Relaxed point defects in ZrSn2 (Fddd)

Each is one defect in a periodic cell, named by the atoms that it adds and removes. Nearby atoms may have rearranged, and its site needn't be the most stable one. Unless it was free, the lattice is the bulk crystal's, which may come from another functional.

One Zr vacancy (Sn32Zr15), relaxed in r2SCAN:
47
Lattice="-9.6584 5.6922 0 19.3167 0 0 9.6584 -11.3844 -9.9519" pbc="T T T"
Sn 17.683 -8.55 -9.928
Sn 11.292 -8.526 -9.928
Zr 24.146 -8.538 -9.941
Zr 7.259 -7.14 -7.485
Sn 10.434 -7.12 -7.454
Sn 13.691 -7.113 -7.472
Sn 23.349 -7.114 -7.467
Sn 20.065 -7.027 -7.546
Sn 18.569 -4.357 -7.546
Sn 5.626 -4.271 -7.472
Sn 8.883 -4.264 -7.454
Sn 15.285 -4.27 -7.467
Zr 12.058 -4.244 -7.485
Zr 16.87 -7.125 -7.426
Zr 2.447 -4.26 -7.426
Sn 11.267 -5.665 -4.979
Zr 14.488 -5.691 -4.976
Sn 17.708 -5.665 -4.973
Zr 0.009 -2.846 -4.976
Sn 3.201 -2.846 -4.976
Sn 6.458 -2.846 -4.976
Zr 9.649 -2.846 -4.976
Sn 12.842 -2.846 -4.976
Sn 16.133 -2.846 -4.976
Zr -4.829 -0.001 -4.976
Sn -1.609 -0.027 -4.979
Sn 11.267 -0.027 -4.973
Zr 2.447 -1.433 -2.526
Sn 5.626 -1.421 -2.48
Sn 8.883 -1.428 -2.498
Zr 12.058 -1.448 -2.467
Sn 15.285 -1.422 -2.485
Zr -2.447 1.433 -2.526
Sn 4.032 1.422 -2.485
Zr 7.259 1.448 -2.467
Sn 10.434 1.428 -2.498
Sn 13.691 1.421 -2.48
Sn 18.569 -1.335 -2.406
Sn 0.748 1.335 -2.406
Sn 3.167 0 0
Sn 6.439 0 0
Zr 9.658 0 0
Sn 12.878 0 0
Sn 16.15 0 0
Zr 4.829 2.846 -0.011
Sn 11.292 2.834 -0.024
Sn -1.634 2.858 -0.024

One Sn vacancy (Sn31Zr16), relaxed in r2SCAN:
47
Lattice="-9.6584 5.6922 0 19.3167 0 0 9.6584 -11.3844 -9.9519" pbc="T T T"
Sn 17.679 -8.551 -9.943
Zr 14.503 -8.478 -9.944
Sn 21.077 -8.293 -9.921
Sn 23.276 -7.033 -7.575
Sn 10.426 -7.181 -7.53
Zr 7.208 -7.105 -7.479
Sn 13.662 -7.094 -7.461
Zr 16.862 -7.114 -7.477
Sn 20.087 -7.067 -7.453
Sn 5.547 -4.277 -7.487
Sn 8.856 -4.277 -7.47
Zr 12.021 -4.25 -7.48
Sn 18.474 -4.259 -7.464
Sn 15.209 -4.245 -7.453
Zr 2.381 -4.283 -7.399
Sn 7.997 -5.692 -4.984
Sn 11.249 -5.7 -5.03
Zr 24.113 -5.695 -4.985
Sn 3.18 -2.847 -4.976
Sn 6.426 -2.847 -4.976
Zr 9.639 -2.847 -4.976
Sn 12.884 -2.847 -4.976
Sn 16.086 -2.847 -4.976
Zr 19.309 -2.847 -4.976
Zr 4.796 0.001 -4.968
Sn 7.997 -0.002 -4.969
Sn 11.249 0.006 -4.923
Zr 2.381 -1.411 -2.554
Sn 5.547 -1.417 -2.466
Sn 8.856 -1.417 -2.483
Zr 12.021 -1.444 -2.473
Sn 15.209 -1.449 -2.5
Sn 18.474 -1.435 -2.489
Zr -2.454 1.42 -2.476
Sn 0.77 1.373 -2.5
Zr 7.208 1.411 -2.474
Sn 13.662 1.4 -2.491
Sn 3.959 1.339 -2.378
Sn 10.426 1.487 -2.423
Sn 6.316 -0.001 0
Zr 9.599 -0.001 0
Sn 12.761 -0.001 0
Sn 16.054 -0.001 0
Zr 19.214 -0.001 0
Sn 1.761 2.599 -0.032
Zr 14.503 2.784 -0.009
Sn -1.637 2.857 -0.01
